Relaxed structures: P-3m1 Ge2Sb2Te5(0001) on P63/mmc WSe2(0001)

4 cells of Ge2Sb2Te5(0001) on 7 of WSe2(0001), with [1-210] along [5-4-10]; the film is strained by +2.9% and +2.9% in the plane and −2.7% along its normal. The learned potential PET-MAD placed the film on the substrate, for up to three pairs of terminations. DFT then relaxed up to 6 Å on each side of the interface, with the rest of the substrate held and the rest of the film rigid, and the same atoms of each slab alone.

The strained slab of P-3m1 Ge2Sb2Te5(0001) alone (16 Ge, 16 Sb and 40 Te atoms), relaxed in r2SCAN+rVV10:
72
Lattice="-1.6497 8.5719 0 -6.5986 -5.7146 0 0 0 44.8" pbc="T T F"
Te -4.848 -1.037 7.026
Te -1.548 1.821 7.025
Te -5.672 3.249 7.026
Te -2.373 6.107 7.024
Sb -7.305 -1.463 8.68
Sb -4.006 1.394 8.681
Sb -8.131 2.822 8.68
Sb -4.831 5.68 8.68
Te -5.674 -3.421 10.639
Te -2.375 -0.564 10.639
Te -6.498 0.864 10.64
Te -3.199 3.721 10.639
Ge -4.84 -1.007 12.285
Ge -1.541 1.85 12.285
Ge -5.665 3.279 12.285
Ge -2.365 6.136 12.285
Te -7.313 -1.485 13.971
Te -4.013 1.372 13.971
Te -8.138 2.8 13.971
Te -4.838 5.658 13.971
Ge -5.664 -3.39 15.657
Ge -2.365 -0.533 15.657
Ge -6.489 0.896 15.657
Ge -3.19 3.753 15.657
Te -4.838 -1.01 17.277
Te -1.539 1.848 17.277
Te -5.663 3.276 17.277
Te -2.364 6.133 17.277
Sb -7.314 -1.486 19.251
Sb -4.014 1.372 19.251
Sb -8.138 2.8 19.251
Sb -4.839 5.658 19.251
Te -5.663 -3.391 20.897
Te -2.364 -0.534 20.897
Te -6.488 0.895 20.897
Te -3.188 3.752 20.897
Te -4.838 -1.007 23.899
Te -1.539 1.85 23.899
Te -5.663 3.278 23.899
Te -2.364 6.136 23.899
Sb -7.316 -1.484 25.547
Sb -4.017 1.373 25.547
Sb -8.141 2.802 25.547
Sb -4.842 5.659 25.547
Te -5.663 -3.389 27.522
Te -2.364 -0.532 27.522
Te -6.488 0.896 27.522
Te -3.189 3.754 27.522
Ge -4.84 -1.007 29.144
Ge -1.541 1.85 29.144
Ge -5.665 3.279 29.144
Ge -2.365 6.136 29.144
Te -7.313 -1.485 30.83
Te -4.013 1.372 30.83
Te -8.138 2.8 30.83
Te -4.838 5.658 30.83
Ge -5.664 -3.39 32.516
Ge -2.365 -0.533 32.516
Ge -6.489 0.896 32.516
Ge -3.19 3.753 32.516
Te -4.838 -1.008 34.147
Te -1.539 1.849 34.147
Te -5.663 3.278 34.147
Te -2.364 6.135 34.147
Sb -7.313 -1.479 36.112
Sb -4.014 1.378 36.112
Sb -8.138 2.807 36.112
Sb -4.839 5.664 36.112
Te -5.661 -3.388 37.762
Te -2.362 -0.53 37.762
Te -6.486 0.898 37.762
Te -3.187 3.755 37.762
